Relaxed structures: Fm-3m TiN(100) on Pm-3m ScAl3(100)

2 cells of TiN(100) on 1 of ScAl3(100), with [010] along [010]; the film is strained by −3.6% and −3.6% in the plane and +1.4% along its normal. The learned potential PET-MAD placed the film on the substrate, for up to three pairs of terminations. DFT then relaxed up to 6 Å on each side of the interface, with the rest of the substrate held and the rest of the film rigid, and the same atoms of each slab alone.

The interface (9 Al, 12 N, 3 Sc and 12 Ti atoms), relaxed in r2SCAN+rVV10:
36
Lattice="4.0794 0 0 0 4.0794 0 0 0 38.4" pbc="T T F"
Al 2.038 0.002 7.545
Al 0.001 2.037 7.545
Al 2.039 2.041 9.587
Sc 4.077 4.078 9.645
Al 2.04 0.001 11.675
Al 4.077 2.039 11.675
Sc 0.001 0 13.721
Al 2.041 2.04 13.738
Al 2.043 0 15.759
Al 0.003 2.04 15.759
Sc 0.004 0 17.796
Al 2.045 2.04 17.974
N 0.006 0 20.108
Ti 2.046 0 20.102
Ti 0.006 2.04 20.102
N 2.046 2.04 20.309
Ti 0.006 0 22.271
N 2.046 0 22.302
N 0.006 2.04 22.302
Ti 2.046 2.04 22.373
N 0.006 0 24.495
Ti 2.046 0 24.482
Ti 0.006 2.04 24.482
N 2.046 2.04 24.525
Ti 0.006 0 26.68
N 0.007 2.039 26.651
Ti 2.046 2.04 26.68
N 2.046 4.079 26.651
Ti 0.003 2.037 28.784
N 2.044 2.037 28.805
N 0.004 4.077 28.805
Ti 2.043 4.077 28.784
Ti 2.045 2.038 30.821
Ti 0.005 4.077 30.821
N 2.045 0 31.045
N 0.005 2.04 31.045

The slab of Pm-3m ScAl3(100) alone (9 Al and 3 Sc atoms), relaxed in r2SCAN+rVV10:
12
Lattice="4.0794 0 0 0 4.0794 0 0 0 24" pbc="T T F"
Al 2.038 0.002 6.865
Al 0.001 2.037 6.865
Al 2.039 2.041 8.907
Sc 4.077 4.078 8.965
Al 2.04 0.001 10.995
Al 4.077 2.039 10.995
Al 2.039 2.039 13.032
Sc 0 4.079 13.045
Al 4.079 2.039 15.093
Al 2.04 4.079 15.093
Al 2.039 2.039 17.028
Sc 0 4.078 17.134

The strained slab of Fm-3m TiN(100) alone (12 N and 12 Ti atoms), relaxed in r2SCAN+rVV10:
24
Lattice="4.0794 0 0 0 4.0794 0 0 0 24" pbc="T T F"
N 0.003 0.003 6.566
N 2.043 2.042 6.566
Ti 2.043 0.003 6.748
Ti 0.003 2.042 6.748
N 2.043 0.003 8.736
N 0.003 2.043 8.736
Ti 0.003 0.003 8.84
Ti 2.043 2.042 8.84
Ti 2.043 0.003 10.881
Ti 0.003 2.042 10.881
N 0.003 0.003 10.969
N 2.043 2.043 10.969
Ti 0.003 0.003 13.088
N 2.043 0.002 13.058
N 0.004 2.042 13.058
Ti 2.043 2.043 13.088
N 0.002 0.001 15.212
Ti 2.04 0.001 15.191
Ti 0 2.04 15.191
N 2.041 2.04 15.212
Ti 0.002 0.001 17.228
Ti 2.042 2.041 17.228
N 2.042 0.003 17.453
N 0.003 2.042 17.453

The interface (9 Al, 12 N, 3 Sc and 12 Ti atoms), relaxed in r2SCAN+rVV10:
36
Lattice="4.0794 0 0 0 4.0794 0 0 0 36" pbc="T T F"
Sc 0 0.003 6.526
Al 2.039 2.045 6.504
Al 2.042 0.006 8.533
Al 0 2.043 8.533
Sc 0 0.001 10.607
Al 2.041 2.042 10.6
Al 2.04 0.001 12.633
Al 0 2.041 12.633
Sc 0 0.001 14.727
Al 2.04 2.041 14.677
Al 2.04 0.001 16.734
Al 0 2.041 16.734
Ti 0 0.001 18.682
N 2.04 0.001 18.8
N 0 2.041 18.8
Ti 2.04 2.041 18.836
N 0 0.002 20.911
N 2.04 2.041 20.936
Ti 2.04 0.002 20.954
Ti 0 2.041 20.954
Ti 0 0.002 23.121
N 2.04 0.002 23.123
N 0 2.042 23.123
Ti 2.04 2.042 23.088
N 0.001 0.001 25.256
Ti 2.04 0.002 25.286
Ti 0 2.042 25.286
N 2.04 2.041 25.256
Ti 2.037 2.039 27.39
N 4.078 2.039 27.41
N 2.038 4.079 27.41
Ti 4.077 4.079 27.39
Ti 4.079 2.039 29.426
Ti 2.039 4.079 29.426
N 4.079 0.001 29.651
N 2.039 2.041 29.651

The slab of Pm-3m ScAl3(100) alone (9 Al and 3 Sc atoms), relaxed in r2SCAN+rVV10:
12
Lattice="4.0794 0 0 0 4.0794 0 0 0 24" pbc="T T F"
Sc 0 0.003 6.885
Al 2.039 2.045 6.863
Al 2.042 0.006 8.892
Al 0 2.043 8.892
Sc 0 0.001 10.966
Al 2.041 2.042 10.959
Al 2.04 0.001 13.003
Al 0 2.041 13.003
Sc 0.001 0.001 15.054
Al 2.04 2.041 15.124
Al 2.04 0.001 17.139
Al 0.001 2.04 17.139
